Relaxed structures: amorphous Ni61Pt22B17

A learned potential made each cell by melting and quenching, and DFT then relaxed it at 0 K.

A cell of the glass, with its volume free (B18Ni64Pt23), relaxed in r2SCAN:
105
Lattice="10.4913 0 0 0 10.4913 0 0 0 10.4913" pbc="T T T"
Pt 0.713 10.031 0.034
Ni 3.932 3.252 0.149
B 5.412 8.661 0.138
Ni 0.189 5.728 0.33
Ni 4.029 10.096 0.559
Ni 6.086 4.517 0.777
Pt 3.099 5.665 0.767
B 1.567 7.16 0.8
Ni 0.34 1.87 0.887
Ni 5.579 1.713 1.045
Ni 7.731 2.826 0.982
Ni 8.763 9.844 1.154
Pt 8.362 5.337 1.304
B 7.437 0.845 1.538
Ni 10.289 7.807 1.507
Pt 7.149 7.883 1.489
B 1.636 0.517 1.725
B 5.041 5.931 1.676
Ni 4.451 7.902 1.743
Ni 2.157 8.877 1.826
Ni 2.108 3.647 2.023
Ni 10.109 3.809 1.986
Ni 3.385 1.421 2.071
Ni 5.829 10.026 2.134
Ni 8.987 1.605 2.641
Pt 4.564 3.644 2.591
Ni 1.177 5.867 2.551
B 3.94 9.672 2.643
B 8.904 8.536 2.738
Ni 0.087 10.032 2.768
Pt 6.457 5.825 3.223
Ni 3.86 6.01 3.268
Pt 6.452 1.806 3.361
Pt 0.998 1.904 3.394
Ni 7.978 3.866 3.358
Ni 9.047 6.634 3.388
Ni 7.834 10.025 3.397
B 0.769 4.083 3.549
Ni 0.935 7.946 3.737
Ni 2.457 10.444 3.674
Ni 5.743 8.315 3.787
Ni 3.316 8.211 4.012
B 2.17 6.512 4.174
Ni 4.818 10.357 4.38
Pt 2.651 4.254 4.582
Ni 9.448 8.695 4.646
Ni 3.797 1.989 4.725
Ni 9.862 3.249 4.701
Ni 5.461 4.071 4.874
Pt 9.588 0.711 5.013
Pt 0.334 5.612 5.07
Ni 7.4 7.369 5.091
B 5.688 1.694 5.334
Ni 7.032 0.169 5.548
Pt 4.954 6.569 5.474
B 3.103 0.273 5.64
Ni 8.332 5.112 5.556
B 9.208 6.917 5.562
Pt 7.542 2.688 5.726
Pt 1.297 9.61 5.684
Ni 1.588 1.76 5.988
Ni 2.419 6.901 6.068
Ni 3.731 8.944 6.235
B 3.114 3.087 6.297
Ni 4.873 0.485 6.712
Pt 6.095 8.65 6.74
Ni 8.575 9.258 6.713
Ni 5.074 2.842 6.888
Ni 1.374 4.08 6.94
Ni 3.738 4.893 6.963
Ni 6.358 5.004 6.959
Pt 0.029 7.611 7.035
Ni 9.607 3.476 7.069
Ni 8.938 1.121 7.337
Ni 8.027 6.83 7.464
B 8.261 4.743 7.615
Ni 2.692 0.45 7.768
Ni 0.304 10.058 7.897
Ni 4.334 7.091 7.964
Ni 2.239 8.578 8
Ni 6.931 0.127 8.075
Ni 3.036 2.857 8.251
Pt 0.573 1.95 8.418
Ni 9.923 5.544 8.435
B 6.098 6.366 8.377
Pt 7.313 2.912 8.466
Pt 1.969 6.065 8.471
Ni 4.585 9.389 8.766
Ni 5.136 4.524 8.932
Pt 4.926 1.39 9.096
Ni 6.683 8.112 9.13
Pt 8.881 9.221 9.133
B 3.231 4.629 9.22
Ni 7.457 5.343 9.358
B 2.654 9.865 9.487
Ni 0.519 7.746 9.582
Pt 8.853 1.216 9.932
Ni 9.422 3.695 9.885
B 5.956 2.975 10.055
Pt 1.449 3.759 10.069
Ni 8.782 7.081 10.146
Ni 3.048 7.974 10.139
Ni 2.518 1.281 10.184
Ni 5.262 6.645 10.28
Ni 6.619 10.253 10.393

A cell of the glass, with its volume free (B16Ni60Pt22), relaxed in r2SCAN:
98
Lattice="10.2878 0 0 0 10.2878 0 0 0 10.2878" pbc="T T T"
Ni 6.293 7.127 0.205
Ni 0.369 8.49 0.196
Ni 9.118 0.03 0.463
Ni 6.626 0.346 0.483
Ni 7.729 4.904 0.701
Ni 0.461 1.888 0.813
Pt 3.872 6.742 0.776
B 4.438 0.288 0.854
Ni 2.868 1.566 0.867
Ni 8.374 2.208 0.903
B 1.948 7.464 0.862
Ni 2.718 9.364 0.885
B 0.8 10.217 1.002
Ni 8.868 7.086 1.059
Pt 1.892 4.254 1.155
B 9.709 5.234 1.404
Ni 5.228 2.013 1.569
Pt 5.384 4.534 1.579
Ni 5.141 8.945 1.715
Ni 7.606 8.956 1.872
B 1.505 2.623 2.413
Pt 0.88 6.516 2.405
Ni 9.873 3.468 2.466
Ni 10.013 8.883 2.54
Ni 3.522 3.096 2.672
Ni 7.245 3.104 2.744
Pt 6.127 6.866 2.667
Pt 1.497 0.603 2.846
Ni 9.134 0.901 2.811
Ni 4.008 0.343 2.939
Ni 3.01 8.008 2.916
Ni 3.475 5.52 2.974
Pt 6.601 0.646 3.122
Pt 8.421 5.443 3.142
B 8.19 7.63 3.207
Ni 1.666 4.077 3.802
B 1.269 8.182 4.013
Ni 5.816 4.647 4.143
Ni 5.355 8.907 4.105
B 8.597 3.546 4.207
Ni 8.174 9.333 4.292
Ni 4.991 2.321 4.354
B 3.028 2.816 4.53
Ni 9.773 7.327 4.508
Ni 1.957 6.428 4.727
Ni 4.523 6.739 4.662
Pt 10.095 2.247 4.822
Ni 7.316 2.201 5.032
Ni 10.104 4.843 4.97
Pt 0.271 9.859 4.95
Pt 7.188 7.068 5.141
Ni 3.045 8.643 5.163
Pt 2.814 0.906 5.269
Ni 3.658 4.525 5.28
B 4.564 10.027 5.583
Ni 6.502 0.019 5.682
B 5.542 3.551 5.931
Pt 7.643 4.5 5.961
Ni 1.853 3.101 6.107
Ni 8.721 0.684 6.401
Ni 5.434 8.234 6.471
Ni 5.397 5.527 6.598
Ni 9.226 6.297 6.628
Pt 0.946 7.908 6.62
Ni 5.123 1.678 6.677
Ni 3.327 6.737 6.734
Ni 7.966 8.692 6.922
Ni 0.755 1.123 7.02
Pt 1.356 5.274 7.045
Ni 9.751 3.482 7.137
Ni 4.104 3.711 7.54
Pt 3.673 9.655 7.538
Ni 2.912 1.685 7.723
Pt 7.374 2.446 7.687
B 1.552 9.562 7.77
Ni 7.061 6.731 7.856
Ni 6.648 0.084 8.172
B 6.288 8.462 8.295
Pt 9.773 9.637 8.299
B 10.189 5.003 8.493
Ni 4.725 7.185 8.503
Ni 8.214 4.748 8.562
Ni 9.475 7.071 8.741
Ni 9.545 1.817 8.938
Pt 1.51 3.211 8.918
Ni 3.002 5.4 9.014
Pt 2.301 7.855 9.007
Pt 5.657 5.006 9.129
Pt 4.717 1.362 9.289
Ni 1.514 0.47 9.406
B 7.728 1.304 9.464
Ni 7.812 8.636 9.58
B 7.907 6.429 9.68
Ni 4.959 9.138 9.691
Ni 6.526 2.933 10.061
Ni 3.89 3.517 10.123
Ni 0.72 6.021 10.114
Ni 9.759 3.958 10.206

A cell of the glass, with its volume free (B18Ni62Pt22), relaxed in r2SCAN:
102
Lattice="10.3643 0 0 0 10.3643 0 0 0 10.3643" pbc="T T T"
Ni 8.673 6.184 0.007
Ni 5.501 2.835 0.075
Pt 5.084 8.636 0.095
Pt 6.912 0.586 0.187
Ni 3.088 7.06 0.226
Ni 8.585 8.904 0.323
Pt 7.98 3.298 0.636
Pt 0.506 4.725 0.607
Ni 0.055 2.234 0.712
Pt 5.057 5.334 0.875
Pt 0.539 10.101 0.937
B 8.986 0.634 1.197
B 7.19 5.13 1.173
Ni 6.889 7.156 1.196
Pt 0.252 7.333 1.284
Ni 4.627 0.723 1.431
Ni 3.588 3.299 1.492
Ni 2.952 9.144 1.654
Ni 2.311 1.153 1.964
Ni 2.743 5.444 2.032
B 8.654 7.71 1.966
Ni 6.595 9.354 2.201
Ni 4.607 7.458 2.315
Ni 1.395 3.27 2.42
Ni 6.035 3.418 2.361
Ni 8.568 5.724 2.499
Ni 9.415 3.535 2.634
Pt 7.662 1.428 2.721
B 4.696 9.402 2.675
Ni 9.03 9.551 2.715
Ni 10.219 1.348 2.91
B 4.378 4.581 2.972
Ni 0.599 5.441 3.142
Ni 6.193 5.701 3.159
Pt 2.193 7.514 3.279
Ni 1.01 9.772 3.532
Pt 4.062 2.218 3.575
Ni 10.119 7.653 3.792
Pt 7.634 7.659 3.871
Ni 3.305 10.146 3.873
Ni 5.627 0.392 3.959
B 6.22 2.385 4.064
Ni 7.667 3.829 4.215
Ni 2.575 4.227 4.183
Ni 4.045 6.131 4.223
Ni 1.7 1.8 4.324
Ni 5.3 8.453 4.48
Ni 0.19 3.644 4.724
Ni 7.746 10.09 4.74
Ni 5.316 4.066 4.781
B 0.126 0.662 4.857
Ni 8.9 1.789 4.932
B 1.183 8.369 5
Pt 9.325 5.774 5.175
Ni 1.539 6.186 5.449
Ni 6.886 5.808 5.517
Ni 3.09 8.284 5.513
Ni 9.811 9.322 5.619
Ni 1.753 10.27 5.848
B 1.803 3.52 5.905
B 6.123 9.967 5.861
Ni 3.331 2.238 5.957
Ni 4.244 0.002 6.102
Pt 6.362 1.787 6.055
Ni 3.574 4.673 6.253
Ni 0.477 1.966 6.454
Pt 4.792 6.781 6.492
Pt 7.164 8.26 6.498
Pt 8.41 3.588 6.641
B 10.274 6.572 6.888
Ni 1.136 8.121 6.95
Ni 0.425 4.575 7.071
Ni 8.375 0.388 7.171
Ni 5.956 4.398 7.249
Ni 8.407 5.952 7.647
B 6.477 6.337 7.668
Ni 0.424 0.021 7.895
Ni 2.603 0.906 7.875
B 9.261 2.091 7.874
Ni 2.436 3.46 7.854
Pt 2.465 6.166 7.973
Pt 3.56 8.706 7.958
Pt 4.679 2.389 8.114
Pt 9.287 8.376 8.154
Pt 5.861 10.161 8.18
Ni 7.336 2.358 8.599
Ni 0.659 2.359 8.801
Ni 0.147 6.257 8.907
Ni 4.841 6.332 8.938
B 7.793 9.694 8.915
Ni 9.321 3.998 8.999
B 1.145 4.47 8.998
B 4.874 4.292 9.1
Ni 6.995 7.661 9.102
Ni 6.87 4.989 9.372
Ni 9.207 0.805 9.488
Pt 1.363 8.435 9.467
B 1.369 0.71 9.609
B 4.808 1.014 9.764
Ni 3.004 4.615 9.937
Ni 2.833 2.152 9.997
Ni 3.164 10.216 9.981

A cell of the glass, with its volume free (B16Ni60Pt22), relaxed in r2SCAN:
98
Lattice="10.2862 0 0 0 10.2862 0 0 0 10.2862" pbc="T T T"
Pt 6.564 1.013 0.028
B 0.531 1.631 0.04
Ni 1.006 9.99 0.212
Ni 1.229 5.171 0.392
B 4.849 9.896 0.418
Pt 8.753 5.118 0.489
Ni 9.483 8.422 0.769
Pt 8.961 0.744 0.983
B 6.646 4.968 1.023
Ni 2.288 1.571 1.108
B 3.995 2.8 1.147
B -0.001 6.643 1.093
Ni 7.221 7.045 1.131
Ni 4.566 4.829 1.298
Pt 0.142 3.129 1.442
Ni 6.469 9.38 1.636
Pt 7.264 3.017 1.682
Ni 3.134 9.367 1.683
Ni 4.785 0.996 1.836
Ni 2.77 6.386 1.913
Ni 4.928 7.34 2.098
Ni 2.543 3.759 2.269
Ni 1.055 8.018 2.385
Pt 0.745 0.241 2.693
Ni 0.68 5.479 2.651
Ni 9.12 7.031 2.748
Ni 6.257 5.367 2.926
Ni 4.925 3.097 2.983
Ni 8.731 4.629 3.057
B 3.363 7.906 3.107
Ni 8.563 9.659 3.068
Ni 6.739 0.954 3.273
Ni 9.067 1.982 3.3
Pt 3.065 1.403 3.541
B 0.185 3.549 3.481
Ni 4.852 9.501 3.546
Pt 6.925 7.821 3.557
Ni 3.919 5.24 3.657
Ni 2.138 6.797 4.313
B 9.762 0.332 4.44
Pt 6.967 3.218 4.421
Pt 2.459 9.269 4.463
Ni 0.775 1.889 4.723
Pt 1.588 4.388 4.746
Pt 10.146 8.537 4.665
Ni 9.942 6.039 4.816
Ni 4.743 7.242 4.845
B 5.384 5.014 4.918
Ni 7.463 5.741 4.931
Ni 5.124 1.361 5.093
Ni 3.692 3.245 5.08
Ni 9.431 3.718 5.151
Pt 6.73 9.674 5.428
Ni 8.449 1.364 5.512
B 6.702 7.569 5.731
B 3.04 7.722 5.99
Ni 2.659 1.139 6.064
Ni 3.512 5.576 6.089
Ni 4.343 9.482 6.112
B 8.799 5.414 6.297
Ni 0.192 0.137 6.376
Ni 5.553 3.656 6.372
Ni 8.626 7.47 6.419
Ni 5.941 5.964 6.717
Pt 1.131 7.049 6.655
Ni 7.852 3.687 6.805
Ni 6.594 1.574 7.026
Ni 10.261 2.416 6.992
Pt 2.254 3.545 7.19
Ni 2.177 9.253 7.209
Ni 0.049 4.824 7.259
Ni 8.165 9.975 7.421
B 8.488 1.748 7.495
Ni 4.273 2.085 7.583
B 3.576 0.245 7.746
Pt 4.083 7.476 7.822
Ni 6.699 7.848 7.86
Ni 8.086 5.703 8.141
B 6.495 4.309 8.206
Pt 4.399 4.666 8.324
Pt 5.538 10.01 8.258
Pt 10.254 8.856 8.406
Ni 2.058 5.648 8.526
B 8.527 7.693 8.502
Pt 1.873 1.25 8.598
Ni 9.643 0.936 8.853
Ni 10.047 6.472 9.142
Pt 7.979 3.009 9.166
Ni 0.428 3.387 9.191
Ni 3.311 9.39 9.503
Ni 6.182 5.816 9.616
Ni 7.737 9.104 9.689
Ni 4.124 1.39 9.842
Ni 2.876 3.566 9.965
Ni 5.592 3.377 10.071
Ni 3.834 6.429 10.092
Ni 5.473 8.137 10.069
Pt 1.706 7.616 10.22

A cell of the glass, with its volume free (B18Ni62Pt22), relaxed in r2SCAN:
102
Lattice="10.3674 0 0 0 10.3674 0 0 0 10.3674" pbc="T T T"
Ni 6.304 5.658 0.048
B 8.221 9.479 0.027
Ni 7.353 3.38 0.121
Ni 4.554 3.217 0.24
Ni 5.117 7.841 0.23
B 4.22 1.234 0.28
Ni 9.559 7.952 0.28
Ni 6.375 9.924 0.317
Ni 10.041 0.04 0.425
Pt 8.678 5.486 0.849
Pt 2.014 1.348 0.857
Ni 3.744 9.849 1.119
Ni 7.333 7.707 1.242
Ni 1.425 9.039 1.314
Pt 3.474 5.479 1.421
Ni 1.071 6.591 1.374
Ni 6.49 1.628 1.588
Pt 8.954 2.085 1.685
Pt 1.165 3.81 1.837
B 10.031 8.981 2.121
Ni 8.213 9.86 2.1
Pt 5.68 4.073 2.246
Ni 4.219 1.68 2.266
Ni 5.557 6.629 2.307
B 8.972 4.043 2.355
Ni 3.319 7.836 2.392
B 2.242 10.33 2.536
Ni 9.251 7.326 2.564
Pt 5.671 9.193 2.568
Ni 0.185 0.38 2.777
Ni 10.189 5.323 3.247
Ni 7.665 5.489 3.172
Ni 3.382 3.698 3.268
Ni 1.964 1.812 3.38
Ni 1.004 7.959 3.478
Ni 7.544 3.139 3.566
Ni 2.136 5.786 3.698
Ni 3.741 10.13 3.727
Ni 7.3 7.847 3.783
Ni 10.035 2.939 3.884
B 1.507 3.816 4.04
Ni 8.531 1.046 4.097
Pt 5.98 1.174 4.078
B 5.28 7.416 4.086
B 7.293 9.829 4.087
Ni 4.585 5.532 4.217
B 6.355 4.608 4.314
Ni 9.292 9.138 4.316
B 10.341 1.041 4.79
Pt 3.391 7.815 4.926
Pt 1.559 10.049 4.89
Pt 9.034 6.619 4.984
Pt 3.7 1.913 5.238
Ni 5.791 8.98 5.248
B 7.368 2.3 5.446
Ni 6.467 6.324 5.476
Ni 1.288 2.309 5.597
Ni 8.069 4.249 5.642
Ni 2.901 4.311 5.581
Pt 0.369 4.713 5.702
B 2.279 6.195 5.762
Pt 5.556 3.74 6.036
Ni 7.398 0.285 6.087
Pt 0.751 7.687 6.165
Ni 3.874 9.977 6.247
Ni 9.317 2.182 6.262
Ni 9.887 10.146 6.445
Ni 4.263 6.029 6.663
Pt 7.935 8.187 6.81
B 5.64 9.992 7.006
Ni 2.051 0.66 7.226
Ni 4.959 1.521 7.35
Ni 7.205 2.27 7.472
Pt 9.006 5.641 7.636
Ni 5.469 8.088 7.639
B 0.984 9.343 7.623
B 8.618 0.836 7.721
Ni 2.006 5.648 7.67
Pt 2.937 8.095 7.718
Ni 3.664 3.714 7.767
Pt 1.148 3.23 7.88
Ni 6.519 5.953 7.88
Ni 0.068 1.104 8.445
Ni 6.975 10.113 8.385
B 9.139 7.467 8.533
Ni 8.972 3.303 8.595
Ni 5.871 3.861 8.671
Ni 9.341 9.405 8.685
Ni 0.718 7.616 8.85
Ni 3.097 1.796 9.013
Pt 4.374 9.973 8.998
Pt 4.178 5.858 9.143
B 7.696 4.848 9.161
Ni 7.362 7.855 9.314
Ni 1.73 9.858 9.379
Ni 5.87 1.636 9.551
Ni 8.255 1.203 9.743
Pt 0.347 5.16 9.65
Ni 2.446 3.898 9.981
B 2.201 5.964 10.075
Ni 0.142 2.604 10.209
Ni 2.819 7.803 10.265

A cell of the glass, with its volume free (B16Ni60Pt22), relaxed in r2SCAN:
98
Lattice="10.2706 0 0 0 10.2706 0 0 0 10.2706" pbc="T T T"
Ni 9.05 6.22 0.124
B 0.794 6.369 0.058
Ni 7.299 0.727 0.216
Pt 4.105 5.302 0.239
Ni 2.535 7.332 0.203
Ni 1.484 9.73 0.347
Ni 8.675 3.634 0.419
Ni 6.668 6.023 0.596
Ni 6.733 8.541 0.679
B 4.254 3.2 0.762
Ni 6.201 3.653 0.776
Ni 3.097 1.425 0.994
Ni 9.038 9.221 1.065
Ni 9.468 1.326 1.163
Ni 0.839 3.001 1.469
B 1.235 1.087 1.57
Ni 4.726 7.511 1.593
Ni 0.702 7.705 1.716
Pt 5.275 0.171 1.858
Ni 2.874 3.877 1.996
Pt 0.051 5.272 2.002
B 7.319 10.014 2.01
Ni 3.002 9.149 2.16
B 9.257 3.307 2.328
B 6.338 6.665 2.418
Pt 8.358 7.25 2.449
Ni 7.684 4.746 2.458
Pt 7.401 1.969 2.607
Ni 4.82 2.545 2.563
Ni 0.717 9.848 2.617
Ni 5.101 5.135 2.673
Pt 2.76 6.341 2.662
Ni 6.31 8.532 3.22
Pt 2.428 1.455 3.448
Ni 10.106 1.71 3.353
Ni 8.678 9.942 3.384
B 0.835 6.625 3.496
Ni 0.778 3.802 3.907
Ni 10.075 8.173 4.188
Ni 8.656 3.478 4.283
Ni 6.178 3.578 4.251
Ni 9.351 5.839 4.334
Ni 6.634 6.162 4.324
Ni 2.147 8.322 4.253
Pt 4.339 9.678 4.312
Pt 3.322 3.996 4.417
B 8.474 1.402 4.497
Ni 6.721 0.325 4.723
Ni 0.792 0.071 4.89
Ni 4.589 1.854 4.89
Ni 4.248 7.082 4.887
Ni 7.863 8.128 4.96
B 5.836 8.397 5.233
Pt 1.551 6.073 5.448
B 1.563 3.914 5.641
Ni 10.193 2.158 5.667
Ni 5.022 4.984 5.847
Ni 8.946 10.232 5.815
Ni 2.314 2.146 6.061
Ni 2.69 9.912 6.099
Ni 7.728 2.133 6.17
B 5.834 3.021 6.15
B 2.772 7.81 6.225
Ni 9.967 4.453 6.27
Pt 7.438 4.607 6.261
Ni 0.763 8.381 6.36
Pt 9.096 6.764 6.638
Ni 6.223 6.905 6.621
Ni 6.957 9.175 6.801
Ni 4.583 8.679 6.894
Pt 5.57 1.001 7.002
Ni 0.691 0.434 7.328
Pt 4.228 3.276 7.521
Pt 3.481 6.166 7.494
Ni 1.77 4.193 7.577
Ni 9.225 8.965 7.732
B 1.596 2.271 7.963
Ni 7.932 0.719 8.078
Pt 9.768 2.69 8.095
Ni 0.874 6.385 8.196
Pt 3.079 0.878 8.303
Pt 2.324 8.618 8.327
Ni 8.686 4.975 8.431
Pt 6.006 5.089 8.548
Ni 7.182 2.9 8.745
Pt 7.581 7.393 8.783
Ni 6.013 9.706 8.905
B 2.305 5.433 9.328
Pt 4.915 7.542 9.283
Ni 9.731 0.16 9.412
B 8.018 9.338 9.448
Ni 0.058 8.093 9.62
Pt 5.106 1.777 9.732
B 8.674 1.906 9.683
Ni 2.713 3.378 9.69
Ni 1.108 1.687 9.819
Ni 0.554 4.485 9.78
Ni 3.909 9.589 10.207
